Relaxed surfaces of Mg2SiO4 (I-42d)

Miller indices refer to the conventional cell with roughly a = 7.0 Å, c = 6.5 Å. A slab's termination, or an adsorbate's site, needn't be the most stable one. Unless it was free, the lattice is the bulk crystal's, which may come from another functional.

A (110) slab (12 Mg, 24 O and 6 Si atoms), relaxed in r2SCAN:
42
Lattice="5.8659 0 0 -2.3292 5.3837 0 0 0 28.6883" pbc="T T F"
O -1.555 3.885 7.238
O -0.191 1.582 7.497
Mg 3.233 5.165 8.022
Si -1.155 2.696 8.196
Mg 1.41 1.957 8.757
O 3.337 2.18 8.993
O -0.13 3.026 9.499
O 1.135 0.254 9.674
O 2.192 5.07 9.746
Mg 0.386 4.663 10.41
Si 3.472 5.302 10.732
Mg 4.054 2.193 10.912
O 3.887 4.01 11.615
O -0.339 1.131 11.788
O 2.649 1.171 12.002
O 0.977 4.059 12.246
Mg 1.049 2.164 12.808
Si 0.569 5.375 13.12
Mg 3.308 4.545 13.454
O -0.804 5.275 14.005
O 4.099 0.219 14.204
O 2.935 2.911 14.485
O 0.36 2.583 14.683
Mg 4.473 1.853 15.234
Si 1.733 2.683 15.569
Mg -0.116 4.856 15.88
O 2.142 1.367 16.443
O 1.484 3.863 16.686
O -1.503 3.823 16.9
O 5.052 1.318 17.073
Mg 2.889 4.884 17.776
Si 4.637 2.611 17.956
Mg 1.551 1.971 18.278
O 3.356 2.378 18.942
O -0.029 2.946 19.015
O 1.034 0.334 19.189
O 2.172 4.872 19.695
Mg 0.246 4.649 19.931
Si 0.01 0.004 20.493
Mg 4.397 2.474 20.667
O -1.356 4.274 21.191
O -0.39 1.193 21.45

A (001) slab (16 Mg, 32 O and 8 Si atoms), relaxed in r2SCAN:
56
Lattice="6.9334 0 0 0 6.9334 0 0 0 27.3288" pbc="T T F"
O 4.938 0.412 7.277
O 2 6.664 7.271
Mg 0.004 0.069 7.379
Si 3.468 0.069 7.955
O 3.316 1.439 8.887
O 3.619 5.629 8.884
O 6.793 5.705 8.946
O 0.146 1.363 8.951
Mg 5.178 1.925 9.031
Mg 1.759 5.141 9.037
Si 0.001 0.066 9.942
Mg 2.116 1.817 10.339
Mg 4.816 5.248 10.338
O 5.553 3.362 10.358
O 1.381 3.704 10.36
O 5.504 0.218 10.685
O 1.431 6.845 10.686
Si 0 3.533 11.228
O 3.281 2.136 11.953
O 3.651 4.929 11.951
O 0.147 2.156 12.107
O 6.785 4.908 12.108
Mg 5.171 1.45 12.168
Mg 1.762 5.614 12.171
Si 3.466 3.533 12.769
O 4.851 3.338 13.622
O 2.083 3.728 13.623
O 4.851 0.261 13.706
Mg 1.352 1.799 13.664
Mg 5.582 5.266 13.665
O 2.083 6.805 13.707
Si 3.467 0.066 14.56
O 0.148 1.441 15.221
Mg 5.172 2.147 15.158
Mg 1.763 4.917 15.161
O 6.787 5.623 15.222
O 3.283 1.462 15.377
O 3.652 5.602 15.376
Si 0 0.066 16.1
O 5.502 3.378 16.643
O 1.429 3.685 16.644
O 5.552 0.237 16.969
Mg 2.118 1.782 16.99
Mg 4.817 5.284 16.99
O 1.381 6.829 16.971
Si 6.932 3.533 17.387
Mg 5.175 1.674 18.292
Mg 1.755 5.392 18.297
O 0.14 2.239 18.383
O 3.314 2.162 18.445
O 6.787 4.83 18.378
O 3.617 4.905 18.442
Si 3.466 3.535 19.374
Mg 6.93 3.535 19.95
O 4.933 3.197 20.058
O 1.995 3.878 20.052

A (101) slab (24 Mg, 48 O and 12 Si atoms), relaxed in r2SCAN:
84
Lattice="6.9334 0 0 0 9.4639 0 0 0 28.4775" pbc="T T F"
Mg 1.481 6.7 7.533
O 2.149 8.427 8.023
O 1.39 3.313 8.143
Mg 1.85 1.02 8.276
O 4.889 7.867 8.269
O 6.861 1.299 8.545
O 5.541 3.742 8.528
Mg 5.088 5.621 8.464
O 3.083 6.063 8.472
O 0.073 6.125 8.553
O 3.742 1.146 8.701
Si 6.894 2.918 8.832
Si 3.407 7.718 8.836
Mg 5.556 0.068 9.259
Mg 2.068 4.525 9.567
Si 6.916 6.575 10.135
Si 3.574 1.743 10.193
O 3.396 3.358 10.433
O 3.359 8.012 10.433
O 6.823 8.181 10.361
O 0.218 3.316 10.454
O 5.472 5.91 10.592
O 2.124 1.131 10.708
O 1.319 5.97 10.827
O 4.956 1.269 10.914
Mg 5.276 3.893 10.914
Mg 1.639 8.753 11.099
Mg 4.642 7.323 11.816
Mg 1.298 2.521 11.879
Mg 1.715 5.805 12.744
Mg 5.271 1.08 12.819
O 4.894 3.754 12.879
O 1.348 8.475 12.997
O 2.121 3.907 13.091
O 5.537 8.606 13.092
O 3.518 6.507 13.21
O 0.197 1.688 13.297
O 6.823 6.331 13.35
O 3.404 1.632 13.356
Si 3.524 3.24 13.608
Si 6.902 7.927 13.685
Mg 2.182 0.353 14.244
Mg 5.649 5.02 14.233
Si 3.435 6.911 14.792
Si 0.057 2.134 14.869
O 6.87 3.742 15.122
O 3.356 8.506 15.128
O 3.664 3.686 15.18
O 0.052 8.33 15.268
O 5.588 1.467 15.387
O 2.071 6.231 15.386
O 4.814 6.362 15.481
O 1.427 1.62 15.599
Mg 1.804 4.294 15.659
Mg 5.182 9.033 15.733
Mg 4.765 2.853 16.599
Mg 1.175 7.514 16.662
Mg 5.105 6.085 17.378
Mg 1.81 1.481 17.563
O 1.489 4.105 17.564
O 4.786 8.868 17.65
O 5.591 4.243 17.769
O 2.005 8.928 17.886
O 6.862 2.016 18.044
O 3.685 2.057 18.024
O 6.826 6.825 18.044
O 3.356 6.657 18.117
Si 0.108 3.631 18.285
Si 3.45 8.263 18.342
Mg 5.535 0.849 18.91
Mg 2.089 5.306 19.219
Si 3.427 2.456 19.645
Si 6.873 7.12 19.642
O 0.275 4.228 19.777
O 2.075 1.632 19.949
O 3.395 4.075 19.933
O 3.54 8.712 19.925
O 6.55 8.775 20.005
Mg 1.621 9.216 20.014
Mg 5.317 4.353 20.202
O 1.422 6.971 20.209
O 4.857 2.061 20.335
O 5.616 6.41 20.455
Mg 4.947 8.138 20.945
